Crystal record: LiAgIn2SeS3 (P1)

LiAgIn2SeS3 was modelled from LiAgGa2S4 (I-4; itself a constructed crystal) by replacing Ga by In, then replacing 25% of the S by Se in an ordered pattern.

How was it computed?
The geometry is from HSE06 (our DFT code, 420 eV cutoff). Values from r2SCAN (our DFT code) and the machine-learned potential MACE-MPA-0+D3(BJ) follow a separate relaxation.

Computing times, on virtual CPUs of a shared AMD EPYC server
Method | k-points | One run
HSE06 (our DFT code) | 4×4×4 | 2.3 min on 2 CPUs
r2SCAN (our DFT code) | 6×6×6 | 4.8 min on 1 CPU
LAK (VASP) | 6×6×6 | not given
HSE12s (our DFT code) | 3×3×3 | 1.7 min on 1 CPU
MACE-MPA-0+D3(BJ) | n/a | under 1 s on 1 CPU
One run is the wall time to compute the 8-atom cell from scratch, at fixed geometry with those k-points, plus any analysis of its bands, orbitals and charges, which differs between methods. Semilocal runs correct the energies, forces and stresses of HSE06 (our DFT code) and HSE12s (our DFT code) for a coarse k-mesh, and a single run's time leaves them out.

The formation energy's elemental references include the S8 molecule.

What does the calculation predict?
Property | HSE06 | r2SCAN | MACE-MPA-0+D3(BJ)
Band gap (eV) | 2.23 | 1.61 | n/a
Formation energy (eV/atom) | −0.809 | −0.852 | −0.726
Volume per atom (Å³) | 24.65 | 24.54 | 24.04
Bulk modulus (GPa) | n/a | n/a | 46
Harmonic-mean electron mass (m_e) | n/a | 0.208 | n/a
Harmonic-mean hole mass (m_e) | n/a | 0.52 | n/a

In HSE06 the gap is direct. LDA in the program VASP disagrees on the band gap, giving 1.04 eV. HLE17 in the program VASP has no result, as it failed a test of convergence.

What is known of its stability?
At 0 K, HSE06 finds no imaginary vibration at the zone centre.

Where are the atoms?
The crystal is triclinic (P1). Its primitive cell in fractional coordinates:
a, b, c = 7.04, 7.061, 7.037 Å; α, β, γ = 130.34°, 130.86°, 72.32°
Li 0.983 0.0057 0.0038
Se 0.3677 0.8799 0.0059
S 0.1251 0.1392 0.5069
S 0.868 0.3625 0.9889
S 0.6427 0.619 0.5021
In 0.5056 0.4952 0.0022
In 0.7581 0.2547 0.511
Ag 0.2499 0.7438 0.4792